Relaxed structures: P63/mmc Mg(0001) on P6/mmm SrAg5(0001)

13 cells of Mg(0001) on 4 of SrAg5(0001), with [2-750] along [11-20]; the film is strained by +0.6% and +0.6% in the plane and −0.1% along its normal. The learned potential PET-MAD placed the film on the substrate, for up to three pairs of terminations. DFT then relaxed up to 6 Å on each side of the interface, with the rest of the substrate held and the rest of the film rigid, and the same atoms of each slab alone.

The interface (Ag60Mg65Sr12), relaxed in r2SCAN+rVV10:
137
Lattice="11.3937 0 0 -5.6969 9.8673 0 0 0 38.4" pbc="T T F"
Ag 2.848 1.652 7.204
Ag 8.545 1.652 7.204
Ag -0.002 3.29 7.2
Ag 5.694 3.29 7.2
Ag 0 6.586 7.204
Ag 5.697 6.586 7.204
Ag -2.851 8.224 7.2
Ag 2.846 8.224 7.2
Sr 0.002 0.004 7.439
Sr 5.699 0.004 7.439
Sr -2.847 4.938 7.439
Sr 2.85 4.938 7.439
Ag -1.425 2.467 9.512
Ag 1.424 2.467 9.512
Ag 4.272 2.467 9.512
Ag 7.121 2.467 9.512
Ag -0.003 4.931 9.511
Ag 5.694 4.931 9.511
Ag -4.273 7.4 9.512
Ag -1.424 7.401 9.512
Ag 1.424 7.4 9.512
Ag 4.273 7.401 9.512
Ag -2.851 9.865 9.511
Ag 2.846 9.865 9.511
Sr 0 0 11.795
Sr 5.697 0 11.795
Ag 2.848 1.645 11.795
Ag 8.545 1.645 11.795
Ag 0 3.289 11.795
Ag 5.697 3.289 11.795
Sr -2.848 4.934 11.795
Sr 2.848 4.934 11.795
Ag 0 6.578 11.795
Ag 5.697 6.578 11.795
Ag -2.848 8.223 11.795
Ag 2.848 8.223 11.795
Ag 8.542 0.028 14.067
Ag 4.293 2.445 14.071
Ag -1.404 2.483 14.066
Ag 1.45 2.454 14.063
Ag 7.127 2.493 14.07
Ag 0.028 4.938 14.072
Ag 5.667 4.925 14.071
Ag -1.433 7.371 14.062
Ag 1.405 7.42 14.07
Ag 4.247 7.41 14.062
Ag 7.098 7.381 14.07
Ag -2.846 9.838 14.066
Ag 2.922 1.584 16.325
Ag 8.567 1.731 16.329
Ag 0.083 3.301 16.323
Ag 5.605 6.548 16.328
Ag -2.862 8.133 16.323
Ag 2.784 8.283 16.324
Sr -5.694 9.861 16.339
Sr 5.704 0.005 16.449
Ag 5.693 3.289 16.376
Sr 2.845 4.928 16.444
Sr 8.54 4.932 16.441
Ag -0.006 6.583 16.364
Ag 8.594 0.233 18.623
Ag 1.589 2.284 18.604
Ag -1.2 2.544 18.62
Ag 0.292 4.92 18.65
Ag -1.576 7.144 18.649
Ag 6.877 7.349 18.615
Ag 4.081 7.547 18.614
Ag -2.881 9.626 18.621
Ag 4.408 2.203 18.673
Ag 7.27 2.716 18.66
Ag 5.409 4.941 18.673
Ag 1.279 7.654 18.656
Mg 5.698 9.861 20.162
Mg 6.104 1.459 20.846
Mg -1.383 5.284 20.822
Mg 1.807 5.998 20.82
Mg -0.402 8.403 20.826
Mg 3.932 3.837 20.858
Mg 7.064 4.539 20.854
Mg 3.034 0.949 20.982
Mg 9.053 2.132 20.977
Mg 0.681 3.089 20.971
Mg 5.015 6.757 20.977
Mg -3.347 7.72 20.968
Mg 2.67 8.89 20.975
Mg 9.691 0.458 23.428
Mg 1.291 1.258 23.438
Mg 2.193 4.265 23.439
Mg -3.062 5.849 23.44
Mg 0.023 6.567 23.405
Mg 6.17 8.127 23.433
Mg 0.93 9.607 23.439
Mg 4.416 2.039 23.467
Mg 7.445 2.782 23.474
Mg -0.922 3.559 23.477
Mg 5.284 5.035 23.47
Mg 3.103 7.262 23.48
Mg -2.124 8.898 23.478
Mg 3.094 0.754 26.033
Mg 6.162 1.513 26.033
Mg 9.229 2.272 26.033
Mg 0.903 3.031 26.033
Mg 3.97 3.79 26.033
Mg 7.038 4.549 26.033
Mg -1.288 5.308 26.033
Mg 1.779 6.067 26.033
Mg 4.847 6.826 26.033
Mg -3.479 7.585 26.033
Mg -0.412 8.344 26.033
Mg 2.656 9.103 26.033
Mg -5.67 9.862 26.033
Mg 9.668 0.499 28.624
Mg 1.341 1.258 28.624
Mg 4.409 2.017 28.624
Mg 7.476 2.776 28.624
Mg -0.85 3.535 28.624
Mg 2.218 4.294 28.624
Mg 5.285 5.053 28.624
Mg -3.041 5.812 28.624
Mg 0.027 6.571 28.624
Mg 3.094 7.33 28.624
Mg 6.162 8.089 28.624
Mg -2.164 8.848 28.624
Mg 0.903 9.607 28.624
Mg 3.094 0.753 31.234
Mg 6.161 1.512 31.234
Mg 9.229 2.271 31.234
Mg 0.903 3.03 31.234
Mg 3.97 3.789 31.234
Mg 7.038 4.548 31.234
Mg -1.288 5.307 31.234
Mg 1.779 6.066 31.234
Mg 4.847 6.825 31.234
Mg -3.48 7.584 31.234
Mg -0.412 8.343 31.234
Mg 2.656 9.102 31.234
Mg -5.671 9.861 31.234

The strained slab of P63/mmc Mg(0001) alone (Mg65), relaxed in r2SCAN+rVV10:
65
Lattice="11.3937 0 0 -5.6969 9.8673 0 0 0 24" pbc="T T F"
Mg 3.08 0.747 6.808
Mg 6.148 1.507 6.804
Mg 9.215 2.266 6.805
Mg 0.889 3.024 6.805
Mg 3.957 3.783 6.804
Mg 7.023 4.543 6.804
Mg -1.302 5.302 6.804
Mg 1.765 6.061 6.804
Mg 4.832 6.82 6.805
Mg -3.494 7.579 6.804
Mg -0.426 8.337 6.804
Mg 2.642 9.096 6.805
Mg -5.685 9.856 6.8
Mg 9.654 0.496 9.412
Mg 1.329 1.254 9.412
Mg 4.395 2.014 9.413
Mg 7.464 2.772 9.413
Mg -0.862 3.532 9.414
Mg 2.205 4.291 9.414
Mg 5.272 5.05 9.413
Mg -3.054 5.808 9.414
Mg 0.014 6.567 9.413
Mg 3.08 7.328 9.414
Mg 6.148 8.086 9.412
Mg -2.178 8.844 9.415
Mg 0.889 9.604 9.414
Mg 3.082 0.747 12
Mg 6.149 1.506 12
Mg 9.217 2.265 12
Mg 0.89 3.024 12
Mg 3.958 3.783 12
Mg 7.026 4.542 12
Mg -1.301 5.301 12
Mg 1.767 6.06 12
Mg 4.834 6.819 12
Mg -3.492 7.578 12
Mg -0.424 8.338 12
Mg 2.643 9.096 12
Mg -5.683 9.855 12
Mg 9.655 0.492 14.591
Mg 1.329 1.252 14.591
Mg 4.396 2.01 14.591
Mg 7.464 2.77 14.591
Mg -0.862 3.529 14.591
Mg 2.205 4.288 14.591
Mg 5.273 5.047 14.591
Mg -3.053 5.806 14.591
Mg 0.014 6.565 14.591
Mg 3.082 7.324 14.591
Mg 6.149 8.083 14.591
Mg -2.177 8.842 14.591
Mg 0.891 9.601 14.591
Mg 3.081 0.747 17.2
Mg 6.149 1.506 17.2
Mg 9.216 2.265 17.2
Mg 0.89 3.024 17.2
Mg 3.958 3.783 17.2
Mg 7.025 4.542 17.2
Mg -1.301 5.301 17.2
Mg 1.767 6.06 17.2
Mg 4.834 6.819 17.2
Mg -3.492 7.578 17.2
Mg -0.424 8.337 17.2
Mg 2.643 9.096 17.2
Mg -5.683 9.855 17.2

The interface (Ag60Mg65Sr12), relaxed in r2SCAN+rVV10:
137
Lattice="11.3937 0 0 -5.6969 9.8673 0 0 0 38.4" pbc="T T F"
Ag 2.843 0.004 7.127
Ag 8.54 0.004 7.127
Ag 1.418 2.469 7.126
Ag 4.268 2.471 7.125
Ag 7.115 2.469 7.126
Ag 9.965 2.471 7.125
Ag -0.006 4.938 7.127
Ag 5.691 4.938 7.127
Ag -1.43 7.403 7.126
Ag 1.419 7.405 7.125
Ag 4.267 7.403 7.126
Ag 7.116 7.405 7.125
Sr 0.004 0.002 9.26
Sr 5.7 0.002 9.26
Sr -2.845 4.936 9.26
Sr 2.852 4.936 9.26
Ag 2.849 1.65 9.38
Ag 8.546 1.65 9.38
Ag 0.004 3.293 9.381
Ag 5.701 3.293 9.381
Ag 0.001 6.583 9.38
Ag 5.698 6.583 9.38
Ag -2.845 8.226 9.381
Ag 2.852 8.226 9.381
Ag 2.848 0 11.64
Ag 8.545 0 11.64
Ag -1.424 2.467 11.64
Ag 1.424 2.467 11.64
Ag 4.273 2.467 11.64
Ag 7.121 2.467 11.64
Ag 0 4.934 11.64
Ag 5.697 4.934 11.64
Ag -4.273 7.4 11.64
Ag -1.424 7.4 11.64
Ag 1.424 7.4 11.64
Ag 4.273 7.4 11.64
Sr -2.851 4.939 13.729
Sr 2.85 4.932 13.73
Sr 0 9.865 13.729
Sr 11.389 0.006 13.814
Ag 8.534 1.643 13.938
Ag 2.818 1.656 13.938
Ag -0.004 3.276 13.939
Ag 5.708 3.28 13.915
Ag -0.01 6.584 13.921
Ag 5.698 6.608 13.937
Ag -2.843 8.234 13.94
Ag 2.874 8.207 13.938
Ag 2.826 0.047 16.237
Ag 9.944 2.427 16.235
Ag 1.37 2.47 16.248
Ag 4.256 2.501 16.175
Ag 7.103 2.456 16.191
Ag -0.032 4.94 16.187
Ag 5.717 4.939 16.17
Ag -1.41 7.427 16.195
Ag 1.432 7.383 16.186
Ag 4.319 7.408 16.248
Ag -4.254 7.453 16.244
Ag 2.868 9.831 16.232
Sr 5.703 0.007 17.861
Sr 2.827 4.943 17.86
Sr -2.855 4.951 17.858
Sr 0 0.007 18.103
Ag 8.353 1.572 18.594
Ag 2.871 1.869 18.596
Ag 5.694 3.306 18.604
Ag -0.208 3.417 18.608
Ag 5.848 6.452 18.598
Ag -0.018 6.593 18.623
Ag 2.841 8.01 18.605
Ag -2.634 8.325 18.608
Mg 3.05 0.559 20.919
Mg 6.179 1.611 20.887
Mg 9.387 2.411 20.913
Mg 1.075 2.956 20.906
Mg 3.97 3.74 20.881
Mg 6.912 4.601 20.885
Mg -1.218 5.303 20.903
Mg 1.712 6.21 20.9
Mg 4.619 6.967 20.916
Mg -3.731 7.495 20.906
Mg -0.534 8.294 20.907
Mg 2.604 9.369 20.902
Mg -0.017 0.033 21.358
Mg 4.381 2.051 23.487
Mg 7.455 2.815 23.491
Mg -0.811 3.56 23.516
Mg 2.218 4.377 23.477
Mg 5.257 5.096 23.485
Mg -3.041 5.805 23.47
Mg 0.001 6.609 23.522
Mg 3.043 7.435 23.524
Mg -2.232 8.833 23.524
Mg 0.819 9.648 23.473
Mg 9.577 0.581 23.601
Mg 1.375 1.326 23.605
Mg 6.133 8.06 23.602
Mg 0.009 0.033 26.11
Mg 3.076 0.791 26.11
Mg 6.144 1.55 26.11
Mg 9.211 2.309 26.11
Mg 0.885 3.069 26.11
Mg 3.953 3.828 26.11
Mg 7.02 4.587 26.11
Mg -1.306 5.346 26.11
Mg 1.762 6.105 26.11
Mg 4.829 6.864 26.11
Mg -3.497 7.623 26.11
Mg -0.429 8.382 26.11
Mg 2.638 9.141 26.11
Mg 9.65 0.537 28.701
Mg 1.324 1.296 28.701
Mg 4.391 2.055 28.701
Mg 7.459 2.814 28.701
Mg -0.868 3.573 28.701
Mg 2.2 4.332 28.701
Mg 5.268 5.091 28.701
Mg -3.059 5.85 28.701
Mg 0.009 6.609 28.701
Mg 3.076 7.368 28.701
Mg 6.144 8.127 28.701
Mg -2.182 8.886 28.701
Mg 0.885 9.645 28.701
Mg 0.009 0.032 31.31
Mg 3.076 0.791 31.31
Mg 6.144 1.55 31.31
Mg 9.211 2.309 31.31
Mg 0.885 3.068 31.31
Mg 3.953 3.827 31.31
Mg 7.02 4.586 31.31
Mg -1.306 5.345 31.31
Mg 1.762 6.104 31.31
Mg 4.829 6.863 31.31
Mg -3.497 7.622 31.31
Mg -0.43 8.381 31.31
Mg 2.638 9.14 31.31
